Relaxed surfaces of CsTa2Hf3B12 (Pbcm)

Miller indices refer to the conventional cell with roughly a = 28.0 Å, b = 6.2 Å, c = 5.4 Å. A slab's termination, or an adsorbate's site, needn't be the most stable one. Unless it was free, the lattice is the bulk crystal's, which may come from another functional.

A (100) slab with Cs2 beyond the crystal's formula (96 B, 10 Cs, 24 Hf and 16 Ta atoms), relaxed in r2SCAN:
146
Lattice="8.1899 0 0 1.1653 8.1065 0 0 0 50.0784" pbc="T T F"
Cs 6.617 7.506 8.966
Cs 3.094 0.909 13.689
Cs 7.438 1.12 13.693
Cs 7.772 4.957 13.69
Cs 3.909 5.163 13.673
B 0.878 0.165 16.478
B 4.397 0.846 16.52
B 6.132 1.18 16.521
B 1.461 1.862 16.478
B 3.22 2.205 16.521
B 6.722 2.872 16.478
B 8.485 3.208 16.478
B 3.797 3.875 16.518
B 5.555 4.218 16.476
B 0.885 4.9 16.52
B 2.62 5.234 16.519
B 6.139 5.915 16.477
B 7.897 6.258 16.52
B 3.209 6.925 16.476
B 4.972 7.261 16.477
B 8.474 7.928 16.521
Ta 2.633 0.507 18.139
Ta 7.896 1.52 18.139
Ta 7.31 4.56 18.138
Ta 4.384 5.573 18.139
Ta 4.973 2.535 18.157
Ta 2.044 3.545 18.157
Ta 1.461 6.588 18.157
Ta 6.721 7.598 18.157
B 0.878 0.169 19.791
B 4.386 0.845 19.795
B 6.142 1.182 19.795
B 1.461 1.857 19.791
B 3.217 2.195 19.795
B 6.726 2.872 19.791
B 8.48 3.208 19.791
B 3.8 3.885 19.795
B 5.556 4.223 19.791
B 0.874 4.898 19.795
B 2.63 5.235 19.795
B 6.138 5.911 19.791
B 7.894 6.248 19.795
B 3.214 6.925 19.791
B 4.968 7.261 19.791
B 8.477 7.938 19.795
Hf 2.632 0.506 21.525
Hf 7.897 1.521 21.525
Hf 4.971 2.534 21.525
Hf 2.045 3.546 21.525
Hf 7.309 4.559 21.525
Hf 4.385 5.574 21.525
Hf 1.459 6.587 21.525
Hf 6.723 7.6 21.525
B 0.878 0.169 23.285
B 4.387 0.845 23.285
B 6.142 1.182 23.285
B 1.461 1.858 23.285
B 3.216 2.195 23.285
B 6.726 2.871 23.285
B 8.481 3.209 23.285
B 3.8 3.884 23.285
B 5.555 4.222 23.285
B 0.875 4.898 23.285
B 2.629 5.235 23.285
B 6.139 5.911 23.285
B 7.894 6.249 23.285
B 3.213 6.924 23.285
B 4.968 7.262 23.285
B 8.478 7.938 23.285
Hf 2.632 0.507 25.039
Hf 7.897 1.52 25.039
Hf 4.971 2.533 25.039
Hf 2.046 3.547 25.039
Hf 7.31 4.56 25.039
Hf 4.384 5.573 25.039
Hf 1.459 6.587 25.039
Hf 6.723 7.6 25.039
B 0.878 0.169 26.793
B 4.387 0.845 26.793
B 6.142 1.182 26.793
B 1.461 1.858 26.793
B 3.216 2.195 26.793
B 6.726 2.871 26.793
B 8.481 3.209 26.793
B 3.8 3.884 26.793
B 5.555 4.222 26.793
B 0.875 4.898 26.793
B 2.629 5.235 26.793
B 6.139 5.911 26.793
B 7.894 6.249 26.793
B 3.213 6.925 26.793
B 4.968 7.262 26.793
B 8.478 7.938 26.793
Hf 2.632 0.507 28.554
Hf 7.896 1.52 28.554
Hf 4.97 2.533 28.554
Hf 2.046 3.547 28.554
Hf 7.31 4.56 28.554
Hf 4.384 5.573 28.554
Hf 1.458 6.586 28.554
Hf 6.724 7.6 28.554
B 0.878 0.168 30.283
B 4.387 0.845 30.287
B 6.141 1.182 30.287
B 1.461 1.859 30.283
B 3.217 2.196 30.287
B 6.725 2.871 30.283
B 8.481 3.208 30.283
B 3.799 3.884 30.287
B 5.555 4.221 30.283
B 0.875 4.898 30.287
B 2.629 5.235 30.287
B 6.139 5.912 30.283
B 7.894 6.249 30.287
B 3.213 6.925 30.283
B 4.969 7.262 30.283
B 8.477 7.937 30.287
Ta 2.634 0.509 31.921
Ta 7.894 1.518 31.921
Ta 4.971 2.534 31.94
Ta 2.045 3.546 31.94
Ta 7.311 4.561 31.922
Ta 4.382 5.571 31.921
Ta 1.459 6.587 31.94
Ta 6.723 7.6 31.94
B 0.881 0.179 33.558
B 4.383 0.845 33.601
B 6.146 1.181 33.603
B 1.458 1.848 33.558
B 3.216 2.192 33.601
B 6.736 2.873 33.56
B 8.47 3.207 33.558
B 3.8 3.889 33.603
B 5.558 4.232 33.56
B 0.87 4.899 33.6
B 2.634 5.235 33.6
B 6.135 5.901 33.558
B 7.894 6.244 33.6
B 3.224 6.926 33.558
B 4.958 7.26 33.558
B 8.478 7.942 33.6
Cs 5.446 2.944 36.406
Cs 1.583 3.15 36.389
Cs 1.917 6.986 36.385
Cs 6.261 7.197 36.389
Cs 2.739 0.6 41.112

A (100) slab (48 B, 4 Cs, 12 Hf and 8 Ta atoms), relaxed in r2SCAN:
72
Lattice="5.3633 0 0 0 6.1894 0 0 0 39.1383" pbc="T T F"
Cs 4.022 0.152 8.232
Cs 1.341 2.943 8.232
B 0.45 0.771 11.002
B 2.232 0.771 11.002
B 3.131 2.323 11.002
B 4.914 2.323 11.002
B 0.442 3.877 11.049
B 2.24 3.877 11.049
B 3.123 5.407 11.049
B 4.922 5.407 11.049
Ta 4.022 0.774 12.664
Ta 1.341 2.321 12.664
Ta 4.022 3.865 12.683
Ta 1.341 5.419 12.683
B 0.446 0.775 14.318
B 2.235 0.775 14.318
B 3.128 2.32 14.318
B 4.917 2.32 14.318
B 0.447 3.868 14.322
B 2.234 3.868 14.322
B 3.129 5.416 14.322
B 4.916 5.416 14.322
Hf 4.022 0.774 16.053
Hf 1.341 2.32 16.053
Hf 4.022 3.868 16.052
Hf 1.341 5.416 16.052
B 0.447 0.774 17.814
B 2.235 0.774 17.814
B 3.129 2.321 17.814
B 4.916 2.321 17.814
B 0.447 3.868 17.814
B 2.235 3.868 17.814
B 3.129 5.416 17.814
B 4.916 5.416 17.814
Hf 4.022 0.774 19.569
Hf 1.341 2.321 19.569
Hf 4.022 3.868 19.569
Hf 1.341 5.416 19.569
B 0.447 0.774 21.324
B 2.235 0.774 21.324
B 3.129 2.321 21.324
B 4.916 2.321 21.324
B 0.447 3.868 21.324
B 2.235 3.868 21.324
B 3.129 5.416 21.324
B 4.916 5.416 21.324
Hf 4.022 0.773 23.086
Hf 1.341 2.322 23.086
Hf 4.022 3.869 23.086
Hf 1.341 5.415 23.086
B 0.447 0.773 24.816
B 2.234 0.773 24.816
B 3.129 2.321 24.816
B 4.916 2.321 24.816
B 0.446 3.869 24.82
B 2.235 3.869 24.82
B 3.128 5.415 24.82
B 4.917 5.415 24.82
Ta 4.022 0.77 26.455
Ta 1.341 2.324 26.455
Ta 4.022 3.868 26.474
Ta 1.341 5.416 26.474
B 0.442 0.782 28.09
B 2.24 0.782 28.09
B 3.123 2.312 28.09
B 4.922 2.312 28.09
B 0.45 3.866 28.136
B 2.232 3.866 28.136
B 3.131 5.418 28.136
B 4.914 5.418 28.136
Cs 4.022 3.246 30.907
Cs 1.341 6.038 30.907

A (100) slab with Cs4 beyond the crystal's formula (96 B, 12 Cs, 24 Hf and 16 Ta atoms), relaxed in r2SCAN:
148
Lattice="8.1899 0 0 1.1653 8.1065 0 0 0 50.0784" pbc="T T F"
Cs 3.379 3.08 8.888
Cs 8.059 7.135 8.888
Cs 3.099 0.896 13.68
Cs 7.433 1.132 13.68
Cs 7.776 4.949 13.68
Cs 3.92 5.185 13.68
B 0.878 0.165 16.478
B 4.397 0.846 16.52
B 6.132 1.18 16.52
B 1.461 1.862 16.478
B 3.22 2.205 16.52
B 6.722 2.872 16.479
B 8.485 3.208 16.479
B 3.797 3.875 16.519
B 5.555 4.218 16.478
B 0.885 4.9 16.52
B 2.619 5.233 16.52
B 6.139 5.915 16.478
B 7.897 6.258 16.52
B 3.209 6.925 16.479
B 4.972 7.261 16.479
B 8.474 7.928 16.519
Ta 2.632 0.507 18.138
Ta 7.896 1.52 18.138
Ta 7.31 4.56 18.138
Ta 4.384 5.573 18.138
Ta 4.973 2.535 18.157
Ta 2.043 3.545 18.157
Ta 1.461 6.588 18.157
Ta 6.721 7.598 18.157
B 0.878 0.169 19.791
B 4.386 0.845 19.795
B 6.142 1.182 19.795
B 1.461 1.857 19.791
B 3.216 2.195 19.795
B 6.726 2.872 19.791
B 8.48 3.208 19.791
B 3.8 3.885 19.795
B 5.556 4.223 19.791
B 0.874 4.898 19.795
B 2.63 5.235 19.795
B 6.138 5.911 19.791
B 7.894 6.248 19.795
B 3.214 6.925 19.791
B 4.968 7.262 19.791
B 8.478 7.938 19.795
Hf 2.632 0.506 21.525
Hf 7.897 1.521 21.525
Hf 4.971 2.534 21.525
Hf 2.045 3.546 21.525
Hf 7.309 4.559 21.525
Hf 4.385 5.574 21.525
Hf 1.459 6.587 21.525
Hf 6.723 7.6 21.525
B 0.878 0.169 23.285
B 4.387 0.845 23.285
B 6.142 1.182 23.285
B 1.461 1.858 23.285
B 3.216 2.195 23.285
B 6.726 2.871 23.285
B 8.481 3.209 23.285
B 3.8 3.884 23.285
B 5.555 4.222 23.285
B 0.875 4.898 23.285
B 2.629 5.235 23.285
B 6.139 5.911 23.285
B 7.894 6.249 23.285
B 3.213 6.924 23.285
B 4.968 7.262 23.285
B 8.477 7.938 23.285
Hf 2.632 0.507 25.039
Hf 7.897 1.52 25.039
Hf 4.971 2.533 25.039
Hf 2.046 3.547 25.039
Hf 7.31 4.56 25.039
Hf 4.384 5.573 25.039
Hf 1.459 6.586 25.039
Hf 6.723 7.6 25.039
B 0.878 0.169 26.793
B 4.387 0.845 26.793
B 6.142 1.182 26.793
B 1.461 1.858 26.793
B 3.216 2.195 26.793
B 6.726 2.871 26.793
B 8.481 3.209 26.793
B 3.8 3.885 26.793
B 5.555 4.222 26.793
B 0.875 4.898 26.793
B 2.63 5.235 26.793
B 6.139 5.911 26.793
B 7.894 6.249 26.793
B 3.213 6.925 26.793
B 4.968 7.262 26.793
B 8.478 7.938 26.793
Hf 2.632 0.507 28.554
Hf 7.896 1.52 28.554
Hf 4.97 2.533 28.553
Hf 2.046 3.547 28.553
Hf 7.31 4.56 28.554
Hf 4.384 5.573 28.554
Hf 1.458 6.586 28.553
Hf 6.724 7.6 28.553
B 0.878 0.168 30.283
B 4.388 0.845 30.287
B 6.141 1.182 30.287
B 1.461 1.858 30.283
B 3.217 2.196 30.287
B 6.725 2.871 30.283
B 8.481 3.208 30.283
B 3.8 3.884 30.287
B 5.555 4.221 30.283
B 0.875 4.898 30.287
B 2.629 5.235 30.287
B 6.139 5.912 30.283
B 7.894 6.249 30.287
B 3.213 6.925 30.283
B 4.969 7.262 30.283
B 8.477 7.937 30.287
Ta 2.634 0.508 31.922
Ta 7.895 1.518 31.922
Ta 4.971 2.534 31.94
Ta 2.045 3.546 31.94
Ta 7.312 4.562 31.922
Ta 4.382 5.571 31.922
Ta 1.459 6.587 31.94
Ta 6.723 7.6 31.94
B 0.881 0.178 33.559
B 4.383 0.845 33.599
B 6.146 1.181 33.6
B 1.458 1.848 33.559
B 3.216 2.191 33.6
B 6.736 2.873 33.558
B 8.471 3.207 33.558
B 3.8 3.889 33.6
B 5.558 4.232 33.559
B 0.871 4.898 33.599
B 2.634 5.235 33.6
B 6.136 5.901 33.559
B 7.894 6.245 33.6
B 3.223 6.926 33.558
B 4.958 7.26 33.558
B 8.478 7.942 33.6
Cs 5.435 2.922 36.398
Cs 1.579 3.157 36.399
Cs 1.922 6.975 36.398
Cs 6.256 7.211 36.399
Cs 1.296 0.971 41.19
Cs 5.977 5.027 41.191
